Relaxed structures from a DFT study of these cases:
- an O vacancy with 2 N in place of 2 O beside it near the interface of amorphous Al2O3 on amorphous InGaZnO4
- an O vacancy near the interface of amorphous Al2O3 on amorphous InGaZnO4

They can include metastable forms and reference structures, such as a clean host or a free molecule. Learned potentials proposed many of the starting structures, and made any amorphous part.

A periodic cell (Al52Ga20In20N2O155Zn20, charge +2), relaxed in r2SCAN:
269
Lattice="11 0 0 0 11 0 0 0 25.6374" pbc="T T T"
Ga 8.38 3.784 0.118
N 10.881 9.797 0.075
O 7.443 9.331 0.192
In 2.593 3.896 0.522
O 5.71 7.159 0.646
Zn 3.454 0.482 0.747
Zn 6.348 10.693 0.812
O 1.346 7.482 0.91
O 9.108 5.374 0.981
In 3.608 7.489 1.036
O 5.765 3.205 1.149
Ga 5.68 5.275 1.08
O 3.822 5.367 1.323
In 9.206 9.225 1.262
Zn 1.288 9.447 1.385
O 8.97 2.752 1.54
In 0.014 6.03 1.53
O 3.203 9.641 1.516
O 0.213 0.899 1.603
Zn 10.882 2.824 1.59
O 2.978 2.155 1.654
O 5.319 0.314 2.236
O 0.979 4.286 2.21
Ga 5.758 2.077 2.538
O 9.572 7.526 2.54
Zn 8.382 5.727 2.803
O 8.708 10.566 2.76
O 6.391 5.563 2.856
Ga 10.393 0.268 3.112
O 4.32 7.682 3.09
O 0.418 9.658 3.37
Ga 2.875 1.985 3.465
Zn 8.778 2.817 3.469
In 4.194 9.835 3.474
O 0.986 6.618 3.567
O 7.087 1.937 3.802
O 4.599 2.699 3.88
Ga 10.716 7.965 3.948
Zn 4.988 4.715 3.999
Ga 1.335 4.769 4.018
O 2.883 0.323 4.192
O 9.241 4.556 4.154
Zn 2.853 7.087 4.238
In 6.088 7.393 4.293
O 10.089 1.541 4.368
O 6.063 9.48 4.38
O 1.703 2.945 4.453
In 7.55 10.933 4.511
O 3.179 5.189 4.562
Zn 1.538 10.1 4.956
O 7.953 7.006 5.083
O 2.95 8.778 5.132
Ga 5.749 2.409 5.488
O 6.194 4.221 5.511
Zn 0.106 2.673 5.642
O 10.758 8.097 5.738
O 0.797 4.83 5.883
In 8.274 5.054 5.904
O 8.925 10.171 5.884
O 5.111 6.809 6.102
O 6.727 1.011 6.154
In 2.768 3.983 6.35
O 4.16 2.288 6.554
Zn 0.345 6.488 6.711
In 8.765 8.236 6.707
O 1 10.681 6.746
In 3.973 8.292 6.924
Zn 2.793 0.853 7.022
O 9.748 2.473 7.138
In 9.957 0.346 7.239
O 1.506 2.453 7.164
O 4.244 10.385 7.337
Zn 5.657 5.369 7.363
O 9.467 6.28 7.368
O 1.869 7.572 7.588
O 7.473 4.464 7.765
O 7.04 8.821 7.837
Ga 0.954 9.168 7.827
In 6.42 10.852 7.84
O 3.983 4.491 7.989
In 8.061 2.598 8.543
Ga 4.383 2.704 8.498
O 10.217 8.979 8.454
O 8.374 0.387 8.629
O 6.056 1.925 8.687
In 0.252 3.054 8.723
Zn 8.551 5.591 8.99
O 3.313 1.18 9.102
O 4.254 8.325 9.059
Ga 3.901 10.227 9.235
O 10.896 1.014 9.345
O 5.976 6.08 9.29
O 2.003 9.738 9.326
O 9.513 3.908 9.617
Zn 2.338 7.646 9.575
In 6.334 8.139 9.67
Zn 1.617 0.52 10.005
O 1.633 3.844 10.034
O 5.643 10.455 9.977
Ga 10.031 8.035 10.077
O 8.377 7.142 10.215
O 4.543 3.408 10.364
Ga 4.749 5.271 10.367
O 0.547 7.06 10.384
In 9.34 0.317 10.597
Zn 6.023 1.514 10.612
O 7.96 1.899 10.75
O 3.236 6.409 10.758
Ga 2.894 2.97 11.151
O 9.834 9.433 11.345
In 1.365 5.434 11.471
O 2.111 1.391 11.637
In 9.258 3.264 11.664
O 3.427 9.336 11.822
O 5.413 5.925 12.047
Zn 7.514 6.389 11.955
Ga 4.254 7.51 12.012
O 5.955 8.448 11.98
Zn 5.11 10.343 12.219
O 5.186 1.269 12.296
O 10.819 4.398 12.387
O 7.978 4.639 12.447
O 10.143 1.293 12.474
O 2.83 4.219 12.477
Ga 0.951 1.278 13.03
Ga 9.866 8.836 13.113
O 8.337 7.741 13.247
Ga 2.31 9.115 13.291
Zn 4.317 4.876 13.436
O 0.596 8.12 13.444
O 3.247 7.371 13.54
Ga 5.948 2.064 13.723
Ga 6.737 8.478 13.794
O 7.809 2.263 13.877
O 1.411 10.713 13.859
O 6.33 10.239 14.036
O 5.835 3.862 14.09
Al 0.072 4.147 14.103
Al 7.734 4.123 14.111
O 0.855 2.578 14.299
O 1.237 5.42 14.395
O 9.529 9.962 14.526
In 9.285 1.076 14.764
O 9.469 4.045 14.882
Al 0.786 7.035 14.86
O 7.416 5.61 15.086
O 3.137 9.317 15.061
O 5.717 7.641 15.201
O 4.08 5.734 15.325
Al 3.738 7.598 15.325
O 5.322 1.467 15.392
O 10.227 7.254 15.629
Al 1.901 10.448 15.609
Al 6.218 10.961 15.649
O 2.978 3.397 15.787
Al 5.776 5.666 15.845
Al 2.38 5.08 15.935
Al 8.664 6.472 16.039
Al 9.778 9.01 16.048
Al 1.292 2.507 16.107
O 2.062 7.039 16.077
O 7.867 0.292 16.229
O 2.157 1.004 16.275
O 8.153 8.233 16.308
O 0.437 9.673 16.35
O 10.433 1.894 16.357
Al 4.533 2.795 16.369
O 0.587 4.195 16.515
Al 9.778 3.591 16.735
O 5.693 4.111 16.823
O 5.556 9.8 16.772
Al 6.465 8.209 16.913
O 8.047 2.853 17.22
O 8.915 5.183 17.256
O 4.105 7.739 17.279
O 6.622 6.381 17.391
Al 7.258 4.368 17.644
O 2.685 10.188 17.677
Al 7.929 1.192 17.752
O 2.571 5.214 17.773
Al 4.19 9.402 17.791
O 4.221 1.939 17.865
Al 2.645 6.942 17.998
Al 2.592 1.058 18.131
O 1.453 2.491 18.132
Al 0.935 9.621 18.065
Al 1.118 4.323 18.428
O 10.138 9.098 18.517
O 6.471 0.602 18.589
O 1.359 8.005 18.593
O 10.225 3.483 18.669
O 6.771 8.517 18.685
O 9.329 0.86 18.779
O 0.807 0.173 18.929
Al 10.883 1.818 18.889
O 0.105 5.756 18.901
Al 7.221 6.809 19.121
Al 9.465 5.068 19.328
Al 10.668 7.454 19.261
Al 5.076 1.551 19.378
O 7.502 4.748 19.379
O 8.939 6.861 19.424
O 4.596 9.428 19.552
Al 9.512 10.328 19.645
Al 6.409 10.038 19.671
O 3.305 6.898 19.825
O 3.352 0.917 19.859
O 1.931 4.169 20.199
O 5.88 6.378 20.245
O 5.934 2.852 20.35
O 7.983 10.292 20.433
Al 4.926 7.835 20.576
O 0.447 1.834 20.66
Al 6.147 4.65 20.75
O 2.171 9.71 20.727
Al 0.976 0.071 20.803
O 5.58 0.385 20.845
Al 3.034 5.394 20.812
O 0.264 7.518 20.947
Al 3.807 10.521 20.906
Al 2.073 7.911 21.002
O 10.428 10.293 21.119
O 9.767 4.908 21.167
O 6.237 8.802 21.348
Al 1.366 3.055 21.453
O 4.4 4.581 21.615
Al 6.502 1.732 21.674
Al 0.247 5.883 21.878
O 3.76 8.223 21.869
O 2.042 6.267 21.961
Al 7.567 9.659 22.003
O 8.206 2.251 22.141
Al 8.79 3.957 22.298
O 7.202 4.804 22.25
O 2.664 2.374 22.501
O 1.08 0.086 22.63
O 0.641 4.132 22.626
O 3.869 10.92 22.728
O 8.967 9.111 22.834
Al 4.103 3.343 22.888
O 7.037 0.11 23.028
O 5.548 2.335 23.05
Al 10.524 10.19 22.967
Al 2.455 0.781 23.353
O 10.753 6.576 23.464
Al 4.24 7.907 23.502
O 5.535 6.768 23.646
Al 8.335 1.306 23.694
Al 6.888 5.731 23.721
Al 5.335 10.877 23.71
Al 9.524 7.78 23.821
O 9.895 0.592 24.013
O 9.332 4.043 24.022
O 5.324 9.185 24.238
Al 0.112 4.102 24.285
O 7.961 7.085 24.287
O 2.902 7.598 24.548
N 10.949 8.836 24.525
O 4.072 3.514 24.644
Al 1.158 7.227 24.704
O 2.053 0.575 25.015
O 7.509 2.163 24.955
Al 5.724 2.649 25.016
Al 6.516 8.014 24.988
O 6.72 4.661 25.128
O 5.173 0.817 25.202
O 1.08 5.297 25.214
O 0.461 2.67 25.269
Al 0.275 0.746 25.413

A periodic cell (Al52Ga20In20N2O155Zn20), relaxed in r2SCAN:
269
Lattice="11 0 0 0 11 0 0 0 25.6374" pbc="T T T"
Ga 8.408 3.716 0.263
O 7.669 9.542 0.323
N 0.332 10.072 0.325
In 2.718 3.937 0.577
O 5.764 7.256 0.637
Zn 6.928 0.302 0.674
Zn 3.661 0.512 0.665
O 1.395 7.523 0.927
O 9.121 5.319 1.026
Ga 5.757 5.363 1.066
In 3.612 7.612 1.07
O 5.85 3.258 1.159
In 9.546 9.372 1.179
O 3.901 5.469 1.299
In 0.123 5.961 1.286
Zn 0.092 2.609 1.545
O 9.171 2.649 1.598
O 3.264 2.177 1.673
O 3.329 9.825 1.652
Zn 1.479 10.265 1.839
O 1.05 4.253 2.217
O 5.739 0.31 2.257
O 9.687 7.591 2.448
Ga 5.639 2.126 2.55
O 0.897 1.142 2.567
O 8.95 10.751 2.693
O 6.465 5.597 2.845
Zn 8.507 5.851 2.867
O 4.38 7.743 3.08
Ga 2.631 1.88 3.393
Ga 10.5 0.335 3.487
Zn 8.804 2.88 3.476
O 1.085 6.63 3.541
In 4.365 9.917 3.495
O 0.489 9.696 3.568
O 7.095 2.078 3.777
O 4.557 2.713 3.93
Ga 10.806 7.944 3.897
Zn 5.04 4.694 3.952
Ga 1.422 4.813 3.985
O 9.33 4.566 4.197
Zn 2.906 7.127 4.197
O 3.042 0.35 4.329
In 6.112 7.368 4.293
In 7.5 10.996 4.283
O 1.768 3.011 4.531
O 6.139 9.452 4.453
O 3.263 5.238 4.56
O 10.016 1.556 4.757
O 8.003 6.969 5.013
Zn 1.696 10.098 5.076
O 3.05 8.768 5.153
Ga 5.773 2.44 5.449
O 6.227 4.261 5.518
Zn 0.142 2.961 5.71
O 10.741 8.07 5.699
O 8.869 10.138 5.678
O 0.884 4.915 5.895
In 8.303 5.047 5.925
O 6.754 1.009 6.055
O 5.181 6.851 6.142
In 2.857 4.014 6.335
O 4.233 2.332 6.606
In 8.783 8.26 6.638
Zn 0.365 6.544 6.734
In 9.859 0.557 6.796
O 0.932 10.751 6.756
Zn 2.831 0.926 7.005
In 3.986 8.295 6.951
O 1.569 2.525 7.212
O 9.792 2.668 7.193
O 4.26 10.415 7.319
Zn 5.698 5.389 7.36
O 9.468 6.298 7.372
O 1.841 7.676 7.616
In 6.476 10.87 7.746
O 7.479 4.475 7.792
O 7.095 8.845 7.824
Ga 0.903 9.279 7.891
O 4.032 4.531 8.029
O 8.494 0.446 8.436
Ga 4.447 2.729 8.522
O 10.196 8.956 8.502
In 8.107 2.626 8.576
O 6.113 1.915 8.685
In 0.291 3.089 8.775
Zn 8.568 5.6 8.998
O 3.38 1.196 9.13
O 4.264 8.359 9.072
Ga 3.944 10.267 9.205
O 5.995 6.131 9.288
O 2.025 9.788 9.347
O 10.98 1.132 9.496
Zn 2.329 7.688 9.585
O 9.519 3.933 9.675
In 6.362 8.182 9.661
O 5.718 10.441 9.919
Zn 1.69 0.563 10.047
O 1.685 3.879 10.067
Ga 10.037 7.995 10.091
O 8.377 7.13 10.237
Ga 4.745 5.296 10.315
In 9.4 0.237 10.445
O 4.582 3.43 10.378
O 0.567 7.057 10.432
Zn 6.087 1.406 10.591
O 8.02 1.792 10.716
O 3.245 6.427 10.744
Ga 2.938 2.988 11.172
O 9.832 9.409 11.348
In 1.38 5.437 11.521
O 2.194 1.402 11.695
In 9.285 3.175 11.679
O 3.412 9.329 11.843
Zn 7.514 6.332 11.937
O 5.43 5.929 12.024
Ga 4.259 7.509 12
O 5.939 8.467 11.98
O 5.208 1.242 12.27
Zn 5.073 10.327 12.289
O 10.833 4.345 12.386
O 7.988 4.575 12.417
O 10.149 1.241 12.517
O 2.855 4.233 12.499
Ga 0.963 1.252 13.024
Ga 9.845 8.809 13.115
O 8.32 7.706 13.226
Ga 2.284 9.067 13.297
Zn 4.354 4.891 13.416
O 3.243 7.335 13.523
O 0.568 8.081 13.463
Ga 5.941 2.04 13.712
Ga 6.729 8.447 13.788
O 7.796 2.22 13.856
O 1.402 10.677 13.853
O 6.304 10.207 14.046
O 5.842 3.839 14.068
Al 0.079 4.104 14.104
Al 7.74 4.086 14.088
O 0.904 2.558 14.28
O 1.214 5.406 14.375
O 9.506 9.904 14.539
In 9.279 1.014 14.71
O 9.464 3.977 14.854
Al 0.738 7.001 14.886
O 7.417 5.583 15.049
O 3.114 9.269 15.064
O 5.69 7.608 15.183
O 4.073 5.701 15.315
Al 3.71 7.551 15.324
O 5.312 1.441 15.379
Al 1.889 10.416 15.604
O 10.192 7.22 15.678
Al 6.199 10.931 15.659
O 2.982 3.369 15.781
Al 5.776 5.635 15.817
Al 2.371 5.048 15.925
Al 1.303 2.458 16.079
Al 8.609 6.45 16.07
O 2.041 6.992 16.067
Al 9.748 8.986 16.099
O 7.859 0.237 16.21
O 2.197 0.972 16.248
O 10.436 1.822 16.291
O 8.107 8.219 16.277
O 0.42 9.661 16.334
Al 4.526 2.762 16.365
O 0.591 4.133 16.463
Al 9.77 3.507 16.693
O 5.687 4.079 16.79
O 5.501 9.762 16.753
Al 6.429 8.183 16.896
O 8.027 2.783 17.192
O 8.884 5.101 17.222
O 6.626 6.359 17.34
O 4.066 7.684 17.289
Al 7.235 4.291 17.629
Al 7.919 1.129 17.738
O 2.652 10.163 17.67
O 2.557 5.168 17.764
Al 4.145 9.35 17.786
O 4.23 1.926 17.872
Al 2.606 6.894 18.042
Al 0.903 9.591 18.049
Al 2.618 1.028 18.12
O 1.445 2.419 18.116
Al 1.091 4.268 18.392
O 10.077 9.051 18.441
O 6.448 0.552 18.541
O 1.309 7.979 18.548
O 10.231 3.402 18.565
O 0.071 5.716 18.749
O 6.736 8.483 18.653
O 9.316 0.806 18.768
Al 10.879 1.749 18.893
O 0.758 0.086 18.978
Al 7.179 6.768 19.103
Al 9.445 4.997 19.21
Al 10.647 7.385 19.206
O 7.446 4.73 19.336
Al 5.094 1.532 19.393
O 8.912 6.802 19.353
O 4.521 9.371 19.54
Al 6.364 9.985 19.649
Al 9.488 10.262 19.628
O 3.334 0.874 19.839
O 3.206 6.867 19.881
O 1.856 4.142 20.182
O 5.829 6.363 20.215
O 5.941 2.826 20.368
O 7.95 10.222 20.398
Al 4.818 7.771 20.617
O 0.44 1.762 20.662
O 5.572 0.376 20.787
Al 6.132 4.635 20.763
Al 2.941 5.365 20.85
Al 0.927 0.023 20.884
O 9.834 4.669 20.923
O 0.199 7.398 20.905
O 2.137 9.69 20.879
Al 3.818 10.491 20.88
O 10.406 10.194 21.119
Al 1.964 7.862 21.237
O 6.117 8.811 21.299
Al 1.345 3.002 21.431
O 4.354 4.562 21.555
Al 6.557 1.717 21.729
Al 0.103 5.741 21.838
O 1.895 6.144 22.032
O 3.687 8.115 21.962
Al 7.426 9.687 21.991
O 8.209 2.396 22.138
O 7.187 4.921 22.256
O 2.728 2.375 22.429
Al 8.865 4.217 22.358
O 0.533 3.943 22.644
O 3.967 10.862 22.691
O 1.026 0.164 22.802
O 8.738 8.946 22.759
O 6.992 0.2 22.916
Al 4.127 3.397 22.889
Al 10.318 9.886 22.896
O 9.758 5.851 23.047
O 5.611 2.456 23.07
Al 2.598 0.782 23.255
O 5.142 6.468 23.637
Al 9.392 7.483 23.553
Al 4.265 7.944 23.605
Al 8.583 1.649 23.725
Al 6.7 5.797 23.745
Al 5.416 10.847 23.725
N 10.978 8.37 23.78
O 9.793 0.377 23.907
O 9.31 3.481 24.114
O 5.572 9.134 24.156
Al 0.108 3.742 24.313
O 7.781 7.12 24.334
O 4.083 3.515 24.653
O 2.975 8.317 24.733
Al 0.46 0.546 24.809
O 2.314 0.615 24.926
Al 5.755 2.711 24.998
O 7.519 1.963 25.145
O 6.773 4.601 25.094
Al 1.193 8.534 25.098
O 5.241 0.845 25.166
O 0.368 2.267 25.243
Al 6.728 8.254 25.223
O 1.018 4.864 25.282

A periodic cell (Al52Ga20In20N2O155Zn20, charge +2), relaxed in r2SCAN:
269
Lattice="11 0 0 0 11 0 0 0 25.6374" pbc="T T T"
Ga 8.322 3.689 0.081
O 7.449 9.523 0.252
In 2.543 4.029 0.498
O 5.775 7.122 0.564
Zn 1.447 9.736 0.587
Zn 6.683 0.19 0.722
Zn 3.574 0.653 0.76
O 9.283 5.186 1.045
O 1.597 7.721 1.04
O 0.009 0.162 1.121
O 5.76 3.215 1.12
Ga 5.687 5.254 1.061
In 3.737 7.602 1.063
In 9.257 9.244 1.236
O 3.853 5.426 1.311
O 3.288 9.81 1.368
O 8.99 2.587 1.468
In 0.025 6.44 1.491
O 2.855 2.249 1.627
Zn 10.613 3.509 1.577
O 5.43 0.435 2.166
O 1.01 4.595 2.177
Ga 5.795 2.175 2.579
O 9.527 7.563 2.659
O 8.695 10.643 2.665
O 6.427 5.591 2.818
Zn 8.417 5.779 2.833
Ga 10.435 0.283 2.926
O 4.386 7.799 3.078
Ga 2.888 2.112 3.441
Zn 8.82 2.827 3.444
In 4.24 9.962 3.366
O 0.336 9.764 3.515
O 0.981 6.79 3.632
O 7.131 2.013 3.821
O 4.615 2.805 3.871
Zn 4.998 4.829 4.008
Ga 1.351 4.94 4.011
O 2.927 0.431 4.11
O 10.297 1.663 4.082
Ga 10.695 8.098 4.052
O 9.243 4.561 4.152
Zn 2.851 7.243 4.189
In 6.116 7.49 4.319
O 1.744 3.104 4.416
O 6.071 9.571 4.356
In 7.574 10.982 4.477
O 3.198 5.339 4.562
Zn 1.592 10.238 4.911
O 7.965 7.045 5.103
O 3 8.907 5.109
Ga 5.756 2.475 5.508
O 6.196 4.288 5.509
Zn 0.137 2.719 5.568
O 0.799 4.897 5.873
In 8.281 5.082 5.908
O 10.757 8.156 5.856
O 8.93 10.218 5.859
O 6.734 1.059 6.135
O 5.149 6.881 6.111
In 2.776 4.056 6.322
O 4.159 2.342 6.54
In 8.758 8.279 6.744
O 1.026 10.73 6.735
Zn 0.334 6.508 6.752
In 3.967 8.347 6.904
Zn 2.793 0.902 7.036
O 9.759 2.479 7.048
O 1.512 2.504 7.11
In 9.982 0.358 7.242
O 4.258 10.438 7.334
Zn 5.66 5.421 7.364
O 9.451 6.298 7.384
O 1.894 7.588 7.574
O 7.469 4.47 7.759
Ga 0.945 9.171 7.751
In 6.412 10.893 7.822
O 7.043 8.864 7.851
O 3.986 4.535 7.975
In 8.068 2.603 8.512
Ga 4.383 2.746 8.489
O 10.223 9.021 8.458
O 8.376 0.412 8.604
O 6.052 1.951 8.676
In 0.261 3.074 8.675
Zn 8.53 5.6 8.997
O 4.259 8.359 9.042
O 3.297 1.225 9.091
Ga 3.897 10.26 9.221
O 10.889 1.042 9.315
O 5.984 6.103 9.291
O 2.002 9.759 9.281
O 9.522 3.907 9.58
Zn 2.343 7.688 9.568
In 6.326 8.168 9.678
Zn 1.601 0.521 9.989
O 1.631 3.843 10.013
O 5.628 10.49 9.98
Ga 10.037 8.046 10.064
O 8.38 7.155 10.212
O 4.539 3.427 10.351
Ga 4.747 5.288 10.361
O 0.551 7.066 10.361
In 9.343 0.325 10.582
Zn 6.024 1.534 10.61
O 7.963 1.907 10.73
O 3.236 6.427 10.743
Ga 2.888 2.961 11.133
O 9.842 9.44 11.335
In 1.367 5.436 11.446
O 2.101 1.381 11.625
In 9.278 3.262 11.634
O 3.401 9.328 11.835
O 5.412 5.93 12.045
Zn 7.511 6.376 11.951
Ga 4.242 7.511 12.016
O 5.935 8.461 11.965
Zn 5.082 10.352 12.211
O 5.168 1.278 12.29
O 10.146 1.292 12.45
O 10.833 4.389 12.376
O 7.987 4.621 12.426
O 2.829 4.22 12.454
Ga 0.948 1.25 13.028
Ga 9.858 8.819 13.094
O 8.317 7.742 13.225
Ga 2.292 9.088 13.308
Zn 4.308 4.872 13.43
O 3.241 7.346 13.545
O 0.579 8.087 13.454
Ga 5.923 2.055 13.733
Ga 6.716 8.47 13.784
O 7.785 2.233 13.871
O 1.39 10.688 13.873
O 6.305 10.229 14.036
O 5.834 3.86 14.074
Al 0.079 4.109 14.091
Al 7.739 4.097 14.09
O 0.877 2.549 14.297
O 1.233 5.383 14.41
O 9.524 9.949 14.502
In 9.256 1.058 14.769
O 9.473 3.977 14.862
Al 0.768 6.994 14.871
O 7.424 5.586 15.062
O 3.102 9.28 15.08
O 5.706 7.622 15.191
O 4.074 5.705 15.332
Al 3.726 7.566 15.339
O 5.311 1.448 15.401
O 10.202 7.219 15.628
Al 1.869 10.413 15.63
Al 6.199 10.934 15.656
O 2.977 3.359 15.812
Al 5.78 5.626 15.823
Al 2.373 5.043 15.95
Al 9.76 8.985 16.007
Al 1.296 2.463 16.114
Al 8.63 6.45 16.065
O 2.048 7.001 16.088
O 7.854 0.244 16.241
O 2.159 0.96 16.302
O 10.437 1.84 16.345
O 8.144 8.226 16.302
Al 4.522 2.751 16.404
O 0.401 9.646 16.385
O 0.586 4.144 16.521
Al 9.778 3.533 16.725
O 5.691 4.075 16.813
O 5.531 9.772 16.776
Al 6.457 8.193 16.913
O 8.042 2.775 17.217
O 8.899 5.118 17.236
O 4.094 7.704 17.294
O 6.641 6.362 17.353
Al 7.256 4.289 17.629
O 2.668 10.14 17.717
Al 7.927 1.121 17.782
O 2.558 5.176 17.791
Al 4.184 9.365 17.823
O 4.229 1.881 17.898
Al 2.631 6.907 18.012
Al 0.91 9.581 18.106
Al 2.591 1.009 18.166
O 1.454 2.446 18.164
Al 1.094 4.284 18.432
O 6.483 0.517 18.638
O 10.213 3.428 18.644
O 1.34 7.956 18.606
O 10.14 9.065 18.607
O 6.778 8.479 18.687
O 9.32 0.813 18.826
Al 10.877 1.779 18.919
O 0.07 5.716 18.874
O 0.789 0.137 18.975
Al 7.204 6.759 19.101
O 7.477 4.689 19.349
Al 9.44 5.002 19.304
Al 10.641 7.404 19.268
Al 5.08 1.462 19.412
O 8.916 6.795 19.425
O 4.612 9.366 19.582
Al 6.434 9.963 19.736
Al 9.529 10.296 19.726
O 3.367 0.829 19.891
O 3.272 6.87 19.856
O 1.833 4.179 20.23
O 5.852 6.317 20.195
O 5.959 2.77 20.345
O 8.005 10.213 20.514
Al 4.933 7.772 20.595
O 0.426 1.807 20.695
Al 6.118 4.587 20.71
O 2.123 9.667 20.747
Al 0.963 0.05 20.849
Al 2.984 5.369 20.825
O 5.589 0.309 20.908
O 0.229 7.452 20.958
Al 2.044 7.878 21.02
Al 3.792 10.409 20.953
O 9.763 4.76 21.109
O 10.425 10.269 21.224
O 6.297 8.691 21.377
Al 1.323 3.044 21.491
O 4.353 4.476 21.491
Al 6.492 1.688 21.696
Al 0.194 5.816 21.833
O 3.764 8.281 21.854
O 2.015 6.263 22.01
Al 7.634 9.537 22.084
O 8.197 2.169 22.183
O 7.189 4.748 22.203
Al 8.758 3.895 22.283
O 2.669 2.364 22.485
O 1.115 0.083 22.669
O 0.635 4.119 22.675
O 3.874 10.873 22.779
Al 4.089 3.366 22.864
O 9.049 9.045 23.004
O 7.067 0.019 23.086
O 5.573 2.4 23.051
Al 10.618 10.115 23.078
O 5.194 6.344 23.34
Al 2.495 0.8 23.358
O 10.39 6.229 23.389
Al 4.305 7.782 23.438
Al 6.707 5.678 23.644
Al 8.343 1.231 23.719
Al 5.354 10.752 23.726
Al 9.381 7.552 23.913
O 9.258 3.884 24.033
O 9.95 0.595 24.131
O 5.441 9.03 24.133
Al 10.97 4.498 24.248
O 7.701 7.071 24.203
N 0.367 8.922 24.518
O 4.016 3.508 24.633
O 3.063 7.69 24.609
Al 1.376 7.358 24.868
O 1.988 0.737 25.027
Al 5.667 2.656 24.963
O 5.126 0.818 25.124
O 7.448 1.959 25.054
O 6.711 4.577 25.068
Al 6.628 8.174 25.143
O 1.109 5.557 25.19
Al 0.269 1.209 25.31
O 0.431 3.008 25.382
N 10.286 8.148 25.401
